Relaxed crystal structures

K3AlH6 (P21/c), relaxed in HSE06:
{"group": "P2_1/c", "cell": {"a": 6.056, "b": 5.971, "c": 10.346, "beta": 124.68}, "sites": [["K", "2a", 0, 0, 0], ["K", "4e", 0.2606, 0.0183, 0.7545], ["Al", "2d", 0.5, 0, 0.5], ["H", "4e", 0.2346, 0.0086, 0.2974], ["H", "4e", 0.3133, 0.6871, 0.0351], ["H", "4e", 0.355, 0.2294, 0.5346]]}

K2MgH4 (I4/mmm), relaxed in HSE06:
{"group": "I4/mmm", "cell": {"a": 4.022, "c": 13.568}, "sites": [["K", "4e", 0, 0, 0.3562], ["Mg", "2a", 0, 0, 0], ["H", "4c", 0, 0.5, 0], ["H", "4e", 0, 0, 0.1474]]}

K3ZnH5 (I4/mcm), relaxed in HSE06:
{"group": "I4/mcm", "cell": {"a": 7.521, "c": 11.216}, "sites": [["K", "4a", 0, 0, 0.25], ["K", "8h", 0.6792, 0.1792, 0], ["Zn", "4b", 0, 0.5, 0.25], ["H", "4c", 0, 0, 0], ["H", "16l", 0.1256, 0.6256, 0.1614]]}

KAlH4 (I41/a), relaxed in HSE06:
{"group": "I4_1/a", "origin": 2, "cell": {"a": 5.386, "c": 12.698}, "sites": [["K", "4a", 0, 0.25, 0.125], ["Al", "4b", 0, 0.25, 0.625], ["H", "16f", 0.2315, 0.3448, 0.553]]}

KAlH4 (P42/nmc), relaxed in HSE06:
{"group": "P4_2/nmc", "origin": 1, "cell": {"a": 5.313, "c": 7.094}, "sites": [["K", "2a", 0, 0, 0], ["Al", "2b", 0, 0, 0.5], ["H", "8g", 0, 0.2487, 0.3666]]}

KAlH4 (F-43m), relaxed in HSE06:
{"group": "F-43m", "cell": {"a": 7.525}, "sites": [["K", "4b", 0.5, 0.5, 0.5], ["Al", "4a", 0, 0, 0], ["H", "16e", 0.1245, 0.1245, 0.1245]]}

KAlH4 (P4/nbm), relaxed in HSE06:
{"group": "P4/nbm", "origin": 1, "cell": {"a": 6.3, "c": 4.756}, "sites": [["K", "2b", 0, 0, 0.5], ["Al", "2c", 0, 0.5, 0], ["H", "8m", 0.1464, 0.6464, 0.2055]]}

KAlH4 (C2/c), relaxed in HSE06:
{"group": "C2/c", "cell": {"a": 7.622, "b": 7.329, "c": 7.621, "beta": 121.12}, "sites": [["K", "4e", 0, 0.3969, 0.25], ["Al", "4e", 0, 0.9014, 0.25], ["H", "8f", 0.2014, 0.0324, 0.3539], ["H", "8f", -0.0044, 0.7721, 0.4209]]}

KGaH4 (I41/amd), relaxed in HSE06:
{"group": "I4_1/amd", "origin": 2, "cell": {"a": 5.21, "c": 13.507}, "sites": [["K", "4a", 0, 0.75, 0.125], ["Ga", "4b", 0, 0.25, 0.375], ["H", "16h", 0, 0.003, 0.6914]]}

KAlH4 (I41/amd), relaxed in HSE06:
{"group": "I4_1/amd", "origin": 2, "cell": {"a": 5.332, "c": 13.147}, "sites": [["K", "4a", 0, 0.75, 0.125], ["Al", "4b", 0, 0.25, 0.375], ["H", "16h", 0, 0.0026, 0.6941]]}

KBe2H5 (P321), relaxed in r2SCAN:
{"group": "P321", "cell": {"a": 4.24, "c": 5.793}, "sites": [["K", "1b", 0, 0, 0.5], ["Be", "2d", "1/3", "2/3", 0.0853], ["H", "2d", "1/3", "2/3", 0.3263], ["H", "3e", 0.3602, 0, 0]]}

KBe2H5 (C2), relaxed in HSE06:
{"group": "C2", "cell": {"a": 7.39, "b": 4.154, "c": 5.829, "beta": 92.68}, "sites": [["K", "2a", 0, 0, 0], ["Be", "4c", 0.1658, 0.576, 0.578], ["H", "2b", 0, 0.7402, 0.5], ["H", "4c", 0.1621, 0.4815, 0.8083], ["H", "4c", 0.1977, 0.3281, 0.4131]]}

KBeH3 (Immm), relaxed in r2SCAN:
{"group": "Immm", "cell": {"a": 7.043, "b": 5.142, "c": 10.818}, "sites": [["K", "4j", 0.5, 0, 0.2603], ["Be", "4i", 0, 0, 0.0942], ["H", "4g", 0, 0.2091, 0], ["H", "8m", 0.1656, 0, 0.1674]]}

KBeH3 (C2/m), relaxed in HSE06:
{"group": "C2/m", "cell": {"a": 10.698, "b": 5.301, "c": 4.829, "beta": 90.6}, "sites": [["K", "4i", 0.1385, 0, 0.2666], ["Be", "4i", 0.4319, 0, 0.1499], ["H", "4i", 0.4301, 0, 0.8404], ["H", "8j", 0.1206, 0.2712, 0.7563]]}

KBe2H5 (C2/c), relaxed in HSE06:
{"group": "C2/c", "cell": {"a": 7.387, "b": 4.153, "c": 11.661, "beta": 92.73}, "sites": [["K", "4a", 0, 0, 0], ["Be", "8f", 0.1659, 0.578, 0.289], ["H", "4e", 0, 0.7421, 0.25], ["H", "8f", 0.162, 0.4839, 0.4042], ["H", "8f", 0.1972, 0.3296, 0.2067]]}

KBe2H5 (P6mm), relaxed in HSE06:
{"group": "P6mm", "cell": {"a": 4.464, "c": 5.033}, "sites": [["K", "1a", 0, 0, 0], ["Be", "2b", "1/3", "2/3", 0.4634], ["H", "2b", "1/3", "2/3", 0.1902], ["H", "3c", 0.5, 0, 0.6037]]}
